Relaxed structures: Mo3Ta on amorphous HfO2

The learned potential PET-MAD made the oxide and the electrode by melting and quenching. DFT then relaxed the atoms toward forces of 0.1 eV/Å.

A periodic stack of oxide and electrode (Hf42Mo56O84Ta19), relaxed in r2SCAN:
201
Lattice="10.5 0 0 0 10.5 0 0 0 26.5519" pbc="T T T"
Hf 4.101 5.515 -0.003
Hf 8.795 0.683 0.066
Hf 5.55 0.203 0.24
O 0.096 10.174 0.211
Hf 7.12 6.867 0.638
O 7.42 9.683 0.682
O 1.482 2.146 1.012
O 0.504 7.791 1.058
O 5.859 5.588 1.359
O 3.67 4.182 1.55
O 0.931 4.617 1.456
O 3.442 6.773 1.591
O 4.824 9.47 1.625
O 2.174 9.898 1.699
O 8.845 6.399 1.828
O 6.253 1.124 2.052
O 9.054 0.497 2.201
Hf 0.244 9.527 2.235
Hf 0.308 6.243 2.323
O 6.907 7.857 2.499
Hf 2.154 3.26 2.618
Hf 3.409 8.54 2.665
Hf 7.275 9.799 2.825
Hf 4.641 5.38 3.008
O 1.398 7.715 3.441
O 3.118 1.655 3.492
O 9.235 8.65 3.48
Hf 5.087 1.602 3.61
O 5.484 3.561 3.605
O 0.681 0.32 3.719
O 0.429 3.103 3.69
Hf 8.205 6.825 3.793
Hf 9.564 1.507 3.991
O 2.939 4.674 4.008
O 9.889 5.656 4.016
O 4.402 7.25 3.959
O 6.533 5.768 4.189
O 5.759 10.215 4.209
O 8.329 3.052 4.371
O 2.894 9.487 4.634
O 8.225 0.167 4.822
Hf 1.946 0.783 5.327
Hf 6.708 3.861 5.31
O 7.424 8.029 5.329
Hf 10 4.076 5.372
O 5.815 1.967 5.534
Hf 1.755 7.984 5.525
Hf 5.492 7.144 5.654
O 0.014 1.872 5.854
O 2.939 2.46 6.019
O 5.12 5.124 6.027
O 10.293 7.365 5.995
Hf 9.184 9.043 6.013
Hf 3.13 4.494 6.143
O 8.274 4.949 6.105
O 0.667 9.752 6.075
Hf 6.46 0.094 6.172
O 1.165 4.868 6.158
O 3.199 6.815 6.292
O 5.481 8.882 6.824
O 8.107 10.219 7.408
Mo 5.532 2.34 7.845
Mo 4 9.956 7.95
Mo 1.521 9.801 8.044
Mo 0.182 1.937 8.08
Ta 0.795 4.371 8.136
Ta 8.428 4.425 8.088
Mo 5.53 5.308 8.119
Mo 10.039 7.139 8.113
Mo 2.727 2.13 8.184
Mo 2.764 6.881 8.474
Ta 6.078 7.774 8.601
Ta 7.867 1.336 8.767
Mo 8.704 8.894 9.025
Mo 3.382 4.506 9.18
Mo 5.099 0.772 9.709
Mo 6.467 3.603 9.829
Mo 0.309 5.898 10.151
Ta 0.858 8.568 10.152
Ta 3.756 8.583 10.187
Mo 2.365 0.69 10.341
Mo 7.909 6.076 10.316
Mo 10.119 0.635 10.397
Mo 9.325 3.387 10.363
Mo 1.438 3.235 10.806
Mo 5.248 6.018 10.862
Ta 6.706 8.925 11.018
Ta 4.165 3.066 11.365
Mo 2.626 5.888 11.539
Mo 7.394 1.288 11.567
Mo 9.202 7.878 11.607
Mo 4.678 0.139 12.212
Ta 7.178 3.89 12.495
Mo 9.918 2.438 12.603
Ta 10.012 5.231 12.571
Mo 1.863 9.016 12.631
Ta 4.504 7.932 12.853
Ta 9.843 10.194 12.915
Mo 2.212 1.062 12.975
Mo 7.179 6.55 13.001
Mo 4.722 5.185 13.403
Ta 2.027 3.785 13.643
Mo 7.105 9.115 13.692
Mo 4.852 2.519 13.856
Mo 9.954 7.695 14.082
Mo 2.502 6.572 14.167
Ta 7.56 1.341 14.262
Mo 4.794 10.327 14.682
Mo 9.313 3.829 14.846
Mo 0.173 1.519 14.871
Mo 1.909 9.201 15.184
Mo 6.781 4.165 15.252
Mo 0.531 5.76 15.36
Mo 5.024 7.744 15.449
Mo 2.876 1.596 15.482
Mo 7.952 6.853 15.46
Mo 9.204 9.884 15.488
Mo 4.077 4.204 15.979
Mo 5.7 1.686 16.569
Ta 8.71 2.077 16.811
Mo 2.824 6.9 16.817
Mo 6.697 9.169 16.786
Ta 1.24 3.642 16.858
Mo 0.072 7.992 16.947
Mo 5.95 6.071 17.098
Mo 8.979 5.022 17.214
Mo 3.75 9.907 17.155
Ta 0.898 0.502 17.272
Mo 3.504 2.257 17.75
Mo 6.413 3.583 17.918
Mo 8.881 10.018 17.974
Ta 8.21 7.358 18.232
Mo 3.723 5.166 18.309
Mo 0.702 5.88 18.287
Mo 2.023 9.077 18.567
Ta 5.06 8.086 18.74
Hf 6.764 0.652 19.883
O 6.792 2.782 19.856
O 8.607 10.337 19.961
Hf 4.702 3.047 20.25
O 7.962 7.208 20.211
Hf 1.417 3.524 20.331
O 0.787 5.517 20.282
O 5.952 9.284 20.265
O 2.855 2.049 20.387
O 3.356 4.623 20.427
O 5.108 6.972 20.495
Hf 10.455 0.067 20.61
O 1.931 9.765 20.727
O 0.138 2.022 21.003
O 5.101 1.13 21.068
Hf 9.592 6.276 21.085
O 8.938 4.437 21.354
O 10.27 8.446 21.441
O 5.732 4.275 21.582
Hf 6.656 7.906 21.626
Hf 3.389 0.472 21.686
O 7.494 1.3 21.772
Hf 4.393 5.732 21.926
Hf 7.46 3.335 22.012
Hf 1.7 8.224 22.166
O 1.385 3.643 22.422
O 2.603 6.506 22.395
O 10.265 0.201 22.672
O 7.394 9.423 22.718
O 8.342 7.067 22.767
O 3.45 9.177 22.778
O 0.2 6.232 22.915
O 5.354 7.193 23.087
Hf 0.06 2.194 23.222
O 3.156 1.527 23.278
O 3.757 4.453 23.409
Hf 9.329 8.913 23.434
Hf 7.106 0.683 23.722
O 8.543 2.298 23.727
O 7.594 4.619 23.692
O 5.948 2.442 23.758
Hf 1.784 5.118 23.798
O 0.911 8.695 23.888
O 10.346 3.99 24.341
Hf 9.169 5.84 24.316
Hf 4.09 2.805 24.549
Hf 4.346 8.307 24.566
O 5.566 9.914 24.846
O 8.679 10.353 24.764
O 0.94 1.701 25.036
O 2.926 6.7 25.13
O 9.424 7.737 25.124
Hf 7.308 3.52 25.338
O 2.538 3.994 25.529
O 0.569 5.816 25.564
O 5.364 4.054 25.747
Hf 1.079 7.779 25.707
O 2.754 9.209 25.678
O 6.964 1.477 25.887
O 7.995 5.395 26.032
O 5.448 7.199 25.952
O 3.924 1.345 26.174
Hf 0.562 3.536 26.269
Hf 2.023 0.508 26.421
O 9.14 2.726 26.524

A periodic stack of oxide and electrode (Hf42Mo56O84Ta19), relaxed in r2SCAN:
201
Lattice="10.5 0 0 0 10.5 0 0 0 25.9955" pbc="T T T"
Hf 5.676 3.157 0.073
O 0.812 1.197 0.169
O 6.721 8.807 0.262
O 9.376 7.95 0.388
Hf 7.718 0.108 0.504
O 4.421 1.433 0.519
O 7.314 2.019 0.808
O 1.118 5.727 0.785
Hf 2.551 7.482 0.822
O 3.9 9.122 0.885
O 3.994 3.842 1.166
O 9.462 10.24 1.613
O 6.729 6.785 1.823
O 2.291 0.56 1.877
O 4.176 6.869 1.861
O 9.735 3.109 2
O 6.285 3.988 2.015
Hf 5.532 8.521 1.951
Hf 0.3 1.255 2.147
O 6.628 10.317 2.246
Hf 3.506 2.104 2.272
Hf 0.405 4.755 2.421
O 9.406 6.218 2.446
Hf 9.957 8.288 2.433
O 1.478 7.84 2.454
Hf 4.62 5.078 2.72
O 1.636 2.903 2.836
Hf 7.768 2.861 2.822
O 2.535 5.354 3.19
O 8.23 8.425 3.421
Hf 7.603 6.327 3.668
O 0.629 0.034 3.808
O 8.905 1.214 3.774
O 3.922 0.808 3.889
O 4.11 3.344 3.858
O 6.509 1.87 4.04
O 8.176 4.391 4.025
O 5.782 8.639 4.024
Hf 7.46 10.226 4.112
O 5.706 5.705 4.319
O 0.046 7.86 4.428
O 0.531 5.034 4.461
Hf 1.815 6.906 4.463
Hf 2.24 3.785 4.838
O 3.117 8.496 4.831
Hf 2.331 10.394 4.859
Hf 5.005 1.731 5.334
O 1.611 1.889 5.457
O 8.357 6.565 5.515
Hf 10.129 0.937 5.571
O 2.977 5.54 5.718
O 6.301 0.031 5.779
O 9.751 2.866 5.85
O 8.945 9.7 5.78
Hf 4.925 8.869 5.855
Hf 8.77 4.566 6.153
O 3.865 0.132 6.332
O 3.975 3.182 6.282
Hf 9.718 7.789 6.349
Hf 4.895 5.103 6.506
O 1.176 7.133 6.495
O 1.109 10.034 6.47
O 6.776 4.276 6.611
O 5.058 7.118 6.768
Mo 0.857 3.007 7.348
Ta 1.742 5.45 7.615
Mo 6.951 0.737 7.741
Mo 1.779 8.577 8.02
Mo 9.022 10.11 7.993
Mo 3.45 2.768 8.357
Mo 1.239 0.583 8.545
Ta 4.01 10.328 8.461
Ta 6.988 4.139 8.671
Mo 9.709 5.129 8.687
Ta 4.336 7.479 8.667
Mo 8.002 6.976 8.818
Ta 9.126 2.184 8.941
Mo 6.694 9.157 9.198
Mo 4.222 4.887 9.383
Mo 5.567 1.771 9.525
Ta 9.965 8.425 9.799
Ta 1.235 3.407 9.988
Mo 1.712 6.257 10.076
Mo 2.356 9.034 10.437
Mo 6.217 6.4 10.692
Mo 0.05 0.583 10.759
Mo 7.72 0.54 10.864
Ta 2.969 1.123 10.897
Ta 9.402 5.813 11.148
Mo 5.146 9.264 11.068
Mo 6.576 3.719 11.272
Mo 9.23 3.197 11.487
Mo 3.725 3.763 11.602
Mo 3.549 6.81 11.674
Mo 7.792 7.993 11.83
Mo 0.746 7.997 12.149
Mo 5.473 1.23 12.208
Mo 0.966 2.405 12.606
Ta 1.198 5.136 12.655
Ta 9.274 9.961 13.001
Mo 1.449 10.341 13.083
Mo 3.885 9.556 13.247
Mo 7.922 1.83 13.294
Mo 5.468 7.009 13.327
Mo 7.598 5.331 13.432
Mo 6.61 9.714 13.426
Ta 5.689 3.502 13.78
Mo 9.656 6.933 13.83
Ta 3.365 1.826 13.872
Mo 3.488 4.96 13.948
Mo 9.715 4.004 14.136
Mo 2.361 7.634 14.216
Mo 7.577 7.993 15.051
Mo 0.256 8.939 15.072
Mo 0.09 1.485 15.161
Mo 1.842 3.433 15.259
Ta 5.809 0.775 15.361
Mo 7.613 2.998 15.617
Mo 4.804 8.424 15.616
Mo 8.61 0.053 15.666
Mo 2.704 10.489 15.679
Ta 0.817 5.895 15.815
Ta 6.009 5.573 15.881
Mo 8.651 5.601 16.137
Mo 3.399 5.929 16.305
Ta 4.497 3.036 16.446
Mo 9.988 3.186 17.05
Mo 9.678 7.955 17.129
Mo 2.101 8.417 17.06
Mo 4.441 10.224 17.455
Ta 7.106 9.482 17.571
Mo 0.347 10.3 17.554
Ta 2.083 3.902 17.934
Mo 7.404 3.829 17.957
Mo 7.183 6.94 18.151
Mo 4.783 7.462 18.205
Mo 4.894 4.917 18.371
Mo 9.962 5.256 18.407
Mo 1.807 6.386 18.559
O 8.936 2.375 18.805
O 5.945 2.64 19.351
O 7.368 10.274 19.426
O 4.341 0.196 19.619
O 0.391 0.369 19.605
Hf 4.007 2.129 19.634
O 2.073 2.771 19.623
Hf 7.574 1.698 20.121
Hf 0.143 2.395 20.165
O 4.596 7.999 20.189
O 7.31 7.147 20.345
O 9.801 4.394 20.415
Hf 7.557 5.108 20.434
Hf 5.742 9.581 20.478
O 5.497 4.859 20.598
O 2.015 6.521 20.63
Hf 3.95 6.251 20.879
O 9.91 7.963 21.102
Hf 0.21 6.032 21.305
O 9.189 1.246 21.375
Hf 0.121 9.863 21.381
O 7.445 3.333 21.63
O 1.947 9.143 21.616
O 6.448 0.824 21.693
O 3.921 2.362 21.686
O 0.989 2.219 22.107
Hf 8.092 7.783 22.111
O 8.708 5.798 22.271
Hf 5.468 3.467 22.357
O 3.697 4.789 22.367
O 6.252 8.732 22.354
O 1.138 4.979 22.739
O 8.869 9.615 22.674
O 3.914 7.311 22.785
Hf 2.449 3.218 23.034
O 6.235 5.278 23.056
Hf 7.861 1.087 23.197
Hf 2.329 8.498 23.402
O 0.691 10.163 23.493
O 0.488 7.404 23.631
O 9.148 2.662 23.771
Hf 8.016 4.364 23.776
O 6.612 2.685 23.97
Hf 4.455 5.783 24.088
O 2.503 1.503 24.232
O 8.037 7.809 24.204
Hf 0.354 1.613 24.298
Hf 5.716 8.924 24.286
O 3.839 9.617 24.267
O 4.37 3.738 24.404
O 6.67 0.147 24.593
Hf 9.893 8.879 24.61
O 1.134 3.549 24.714
Hf 0.748 5.492 24.758
O 9.147 0.328 24.924
O 9.246 5.47 25.003
O 2.708 6.485 24.961
O 5.627 7.043 25.092
O 6.908 4.79 25.535
O 1.565 8.926 25.578
Hf 2.82 0.251 25.84
Hf 7.632 6.732 25.952

A periodic stack of oxide and electrode (Hf42Mo56O84Ta19), relaxed in r2SCAN:
201
Lattice="10.5 0 0 0 10.5 0 0 0 26.1276" pbc="T T T"
O 0.172 1.389 0.037
Hf 1.112 4.862 0.321
O 6.243 0.941 0.428
O 10.353 6.698 0.68
Hf 6.716 9.5 0.705
O 3.122 8.546 1.051
O 4.917 6.031 1.242
O 7.772 5.466 1.337
O 2.218 6.321 1.316
O 8.274 2.393 1.365
O 2.691 3.783 1.431
O 7.805 7.924 1.382
Hf 1.04 8.15 1.422
O 3.28 0.511 1.496
O 4.951 2.838 1.54
O 10.296 4.103 1.525
Hf 9.759 0.777 1.667
O 5.477 8.728 2.118
O 10.103 9.344 2.26
Hf 6.424 1.669 2.354
Hf 6.434 6.842 2.493
O 7.641 10.443 2.468
O 0.991 1.285 2.57
Hf 8.642 4.148 2.603
Hf 3.086 2.164 2.76
Hf 3.457 5.444 2.764
Hf 3.759 9.492 2.898
O 2.066 8.364 3.316
O 4.956 0.91 3.453
O 6.936 5.231 3.748
O 7.356 2.75 3.833
O 4.716 6.688 3.755
O 9.373 1.003 3.939
O 4.155 3.804 3.877
O 7.433 7.874 4.018
Hf 8.918 9.343 4.068
O 2.761 0.456 4.221
O 1.729 2.966 4.162
O 2.176 5.839 4.233
O 9.452 4.782 4.316
O 9.857 7.474 4.441
Hf 0.819 1.122 4.614
O 4.545 9.145 4.798
Hf 8.271 6.297 5.036
Hf 1.271 7.721 5.027
O 0.396 9.643 5.074
Hf 5.964 4.109 5.274
Hf 4.468 0.593 5.544
Hf 8.173 1.695 5.604
Hf 2.582 4.125 5.557
O 6.041 1.951 5.824
Hf 4.647 7.359 5.752
O 7.989 10.187 5.75
O 3.285 2.191 6.055
O 10.213 2.264 6.092
O 4.328 5.046 6.087
O 6.435 6.311 6.097
O 7.837 3.948 6.193
O 2.744 7.608 6.403
O 1.184 5.211 6.568
Hf 9.884 4.278 6.818
O 9.243 6.295 6.776
Mo 7.349 9.591 7.884
Mo 5.973 1.641 7.984
Ta 3.264 2.142 8.058
Mo 7.234 3.867 8.231
Mo 4.578 4.573 8.209
Mo 4.747 9.667 8.241
Mo 0.626 2.005 8.289
Mo 5.964 6.803 8.269
Ta 1.887 5.043 8.531
Ta 8.794 6.912 8.574
Mo 3.194 7.411 8.618
Ta 8.622 1.811 9.09
Mo 9.764 9.912 9.302
Mo 1.833 10.484 9.398
Mo 0.569 7.702 9.686
Ta 10.046 4.384 9.84
Mo 6.821 0.171 10.185
Mo 6.942 5.413 10.215
Mo 4.329 0.459 10.289
Ta 5.354 2.965 10.322
Mo 5.591 8.185 10.417
Mo 2.414 3.199 10.479
Mo 4.271 5.674 10.628
Mo 8.23 8.465 10.786
Mo 3.092 8.513 11.011
Ta 0.199 1.632 11.085
Mo 8.1 3.185 11.337
Mo 1.729 6.056 11.412
Mo 9.459 6.326 11.655
Mo 0.426 9.2 11.928
Mo 2.75 0.818 12.092
Mo 8.669 0.225 12.189
Mo 6.717 6.606 12.416
Mo 6.04 1.62 12.527
Mo 3.331 3.795 12.774
Mo 0.397 4.196 12.889
Mo 5.96 4.158 12.943
Mo 4.208 6.713 12.961
Ta 5.352 9.416 12.978
Mo 8.892 2.464 13.515
Ta 8.249 8.355 13.574
Mo 0.997 1.268 13.706
Mo 0.182 7.255 13.799
Ta 2.447 9.205 13.844
Mo 8.505 5.071 14.055
Ta 4.049 1.533 14.341
Mo 2.228 5.859 14.437
Mo 7.018 0.553 14.7
Mo 9.845 10.046 14.817
Mo 6.324 6.116 15.207
Mo 4.317 4.41 15.307
Mo 4.16 7.466 15.447
Ta 6.947 3.199 15.453
Mo 1.984 3.307 15.558
Mo 0.103 5.345 15.769
Mo 6.703 8.851 15.881
Ta 9.733 2.122 15.989
Mo 8.708 7.275 15.974
Mo 4.288 9.867 15.97
Mo 1.321 8.215 16.121
Ta 1.942 0.738 16.233
Ta 5.182 1.671 17.018
Mo 8.309 5.016 17.131
Mo 7.837 0.573 17.204
Ta 2.678 5.741 17.342
Mo 5.557 4.413 17.697
Mo 0.032 10.198 17.694
Ta 0.289 3.694 17.902
Mo 0.347 6.882 17.904
Mo 5.772 7.295 17.915
Mo 8.729 8.801 18.116
Mo 7.886 2.82 18.197
Ta 3.345 8.386 18.198
Ta 3.242 3.32 18.256
Mo 5.684 9.74 18.412
O 9.295 4.299 19.254
O 0.725 0.101 19.542
O 1.549 3.064 19.679
O 6.478 6.474 19.721
O 4.665 3.831 19.763
O 0.311 6.734 19.93
Hf 5.517 1.901 20.054
O 2.62 8.313 20.059
O 7.454 2.643 20.293
Hf 1.343 5.109 20.286
Hf 4.456 5.895 20.297
O 8.959 8.888 20.274
Hf 7.639 4.911 20.504
Hf 0.544 8.684 20.479
O 5.904 10.216 20.459
Hf 7.118 8.259 20.689
Hf 1.317 1.409 20.945
O 3.582 1.2 20.976
Hf 3.922 9.573 21.01
O 8.357 6.541 21.487
O 2.901 5.439 21.601
O 4.974 7.841 21.641
O 10.014 1.747 21.69
O 5.836 5.119 21.688
O 1.738 9.926 21.818
O 0.433 4.788 22.097
O 5.821 2.156 22.183
Hf 8.154 2.159 22.294
O 0.445 7.689 22.319
O 8.016 4.123 22.42
O 2.045 2.551 22.66
O 7.233 8.874 22.657
Hf 4.06 1.698 23.039
Hf 9.687 6.146 23.038
O 4.526 10.148 22.985
Hf 2.163 4.535 23.405
Hf 6.236 4.834 23.61
Hf 5.485 8.458 23.626
O 10.19 10.417 23.622
O 4.211 3.758 23.687
O 7.448 0.854 23.762
Hf 1.149 8.966 23.782
Hf 8.485 9.586 24.139
O 2.118 0.351 24.189
O 9.169 2.617 24.205
Hf 0.554 1.749 24.338
O 5.29 6.514 24.349
O 8.02 5.737 24.36
O 9.666 7.864 24.415
O 2.972 8.149 24.361
O 0.593 5.469 24.495
O 4.071 1.541 25.137
O 1.783 3.255 25.112
O 7.178 8.322 25.135
O 6.286 3.454 25.177
O 3.089 5.286 25.276
Hf 7.683 1.99 25.494
O 4.958 9.141 25.564
Hf 3.183 10.178 25.782
Hf 4.108 3.373 25.874
Hf 3.85 7.01 25.916
O 1.139 9.236 25.9
Hf 8.52 6.8 26.019
O 8.52 10.454 26.018

A periodic stack of oxide and electrode (Hf42Mo56O84Ta19), relaxed in r2SCAN:
201
Lattice="10.5 0 0 0 10.5 0 0 0 26.2765" pbc="T T T"
O 9.824 0.677 0.139
Hf 5.93 4.69 0.073
O 9.247 8.708 0.136
O 4.983 0.561 0.542
Hf 3.944 7.348 0.611
O 1.651 1.775 0.713
Hf 7.71 7.432 0.662
Hf 3.616 2.051 0.91
O 8.998 3.154 0.987
O 9.587 6.372 1.071
O 7.48 0.074 1.189
O 2.104 6.513 1.19
O 5.812 8.05 1.293
O 1.037 9.607 1.553
O 5.915 3.271 1.704
O 4.555 5.645 1.681
O 7.238 5.586 1.673
Hf 7.555 2 2.001
O 3.546 8.813 2.006
Hf 9.519 9.824 1.98
Hf 9.347 4.788 2.227
Hf 5.43 9.901 2.199
O 0.713 4.033 2.492
O 3.318 3.277 2.591
Hf 2.625 5.171 2.606
O 8.28 8.29 2.58
O 3.72 0.67 2.861
O 9.06 0.994 3.021
Hf 5.947 5.016 3.196
Hf 2.105 9.807 3.292
O 6.269 1.118 3.365
O 7.904 3.763 3.387
O 0.008 9.35 3.807
O 1.298 1.083 3.959
O 9.543 5.985 4.001
O 4.058 5.777 4.093
O 5.602 9.188 4.112
Hf 4.552 2.035 4.247
Hf 1.18 3.022 4.326
O 6.631 6.622 4.339
O 1.646 5.196 4.402
Hf 8.426 7.653 4.438
O 5.816 3.618 4.734
O 9.792 2.667 4.921
O 2.821 8.658 4.882
Hf 9.698 0.532 4.972
Hf 4.752 7.585 5.068
O 8.232 9.552 5.11
O 3.081 3.038 5.183
Hf 7.825 3.307 5.43
O 4.825 0.936 5.804
Hf 6.424 10.28 5.801
Hf 0.014 5.652 5.873
O 7.791 1.387 5.994
Hf 3.111 4.911 6.02
O 9.917 7.644 6.091
O 8.692 4.836 6.325
O 0.618 10.46 6.278
O 1.075 3.96 6.367
O 4.611 6.2 6.537
O 1.842 6.559 6.472
O 5.804 8.508 6.533
Hf 1.444 8.629 6.557
Mo 0.12 0.693 8.124
Mo 8.357 1.584 8.099
Mo 9.307 7.77 8.142
Mo 1.354 3.378 8.329
Mo 8.581 4.293 8.358
Mo 2.216 6.543 8.546
Mo 4.569 5.896 8.557
Mo 5.683 8.671 8.567
Mo 5.132 0.859 8.707
Mo 3.789 3.183 8.672
Mo 6.272 3.862 9.026
Mo 3.189 8.917 9.04
Mo 7.18 6.729 9.352
Mo 0.512 8.932 9.388
Mo 10.267 5.94 9.547
Ta 7.927 9.858 9.495
Mo 2.19 0.978 9.578
Mo 10.171 3.131 10.097
Ta 2.497 4.626 10.531
Ta 7.17 2.072 10.678
Mo 9.966 0.538 10.887
Mo 4.235 7.409 10.881
Mo 5.189 10.282 10.943
Ta 4.145 2.197 11.078
Mo 1.474 7.204 11.073
Ta 8.149 5.064 11.165
Mo 5.346 4.754 11.275
Mo 6.649 7.904 11.454
Ta 9.281 8.279 11.547
Mo 1.416 2.046 11.846
Mo 2.207 9.636 11.932
Mo 0.423 4.937 12.365
Mo 7.603 10.493 12.451
Mo 9.115 2.624 12.58
Mo 3.131 6.688 13.199
Ta 3.262 3.74 13.261
Mo 5.664 6.318 13.323
Mo 4.913 9.226 13.314
Ta 5.78 1.893 13.464
Mo 7.185 4.12 13.489
Mo 0.464 7.738 13.507
Mo 0.088 10.392 13.483
Mo 8.929 6.16 13.601
Ta 3.082 0.753 13.884
Ta 0.745 2.533 14.324
Ta 7.888 8.635 14.307
Ta 8.686 1.288 14.828
Mo 1.38 5.545 14.806
Mo 2.179 8.732 14.903
Mo 9.509 4.338 15.333
Mo 6.246 0.132 15.431
Mo 4.986 7.703 15.383
Ta 4.526 4.864 15.594
Mo 7.244 6.177 15.791
Mo 4.263 2.083 16.049
Ta 6.993 3.241 16.015
Ta 9.988 7.229 16.236
Mo 1.218 0.471 16.3
Mo 2.072 3.572 16.287
Mo 3.882 9.957 16.549
Ta 9.272 9.79 16.581
Mo 2.785 6.761 16.757
Ta 10.217 2.478 17.222
Mo 6.734 8.823 17.173
Mo 7.646 1.137 17.62
Ta 0.661 5.34 17.783
Mo 5.754 5.954 17.774
Mo 1.466 8.829 17.842
Mo 5.579 3.097 18.068
Ta 8.345 4.854 18.071
Mo 2.831 1.621 18.257
Mo 3.386 4.239 18.32
Mo 4.229 8.315 18.314
Mo 8.399 7.406 18.394
Mo 5.424 0.391 18.547
O 9.27 1.679 18.888
O 0.848 5.524 19.737
O 0.726 9.106 19.747
Hf 0.328 0.569 19.835
O 8.186 4.195 19.936
O 3.969 1.048 20.186
Hf 7.948 2.244 20.442
O 4.01 8.516 20.387
O 3.075 4.744 20.497
Hf 0.212 7.253 20.491
O 8.669 7.833 20.539
O 6.389 10.139 20.556
O 5.75 5.839 20.687
Hf 3.969 6.534 20.813
O 9.059 0.148 20.941
Hf 4.183 3.017 20.885
O 6.12 2.877 21.13
Hf 1.046 4.016 21.097
O 10.037 2.649 21.227
Hf 7.697 5.84 21.172
Hf 4.591 10.084 21.457
O 9.785 5.706 21.67
O 1.017 0.573 21.79
O 2.43 2.666 21.845
O 1.786 7.327 21.778
Hf 7.71 9.259 21.798
O 7.796 1.675 22.423
O 7.246 7.326 22.59
Hf 9.766 1.148 22.753
O 7.742 4.513 22.776
O 4.252 6.968 22.82
O 3.118 9.753 22.947
O 4.547 3.958 23.007
O 1.179 4.648 22.954
O 5.838 9.359 23.012
O 4.619 1.278 23.075
Hf 2.393 1.236 23.262
Hf 6.386 2.816 23.322
Hf 2.564 7.881 23.54
O 8.793 9.926 23.476
Hf 9.697 4.887 23.578
O 9.603 2.781 24.123
Hf 5.915 7.338 24.122
O 0.633 0.716 24.277
Hf 3.097 4.46 24.305
O 9.796 6.696 24.325
O 1.994 2.828 24.551
O 6.712 0.998 24.734
O 2.22 6.26 24.748
Hf 5.005 10.402 24.717
O 6.747 3.526 25.11
O 4.23 8.443 25.105
O 1.392 8.552 25.169
O 3.1 0.544 25.264
O 4.684 5.948 25.291
O 6.812 8.814 25.337
O 7.119 6.246 25.435
Hf 8.171 10.277 25.385
O 0.249 4.676 25.641
Hf 0.12 2.719 25.86
Hf 0.464 6.756 25.875
O 4.021 3.594 26
Hf 1.296 10.376 25.978
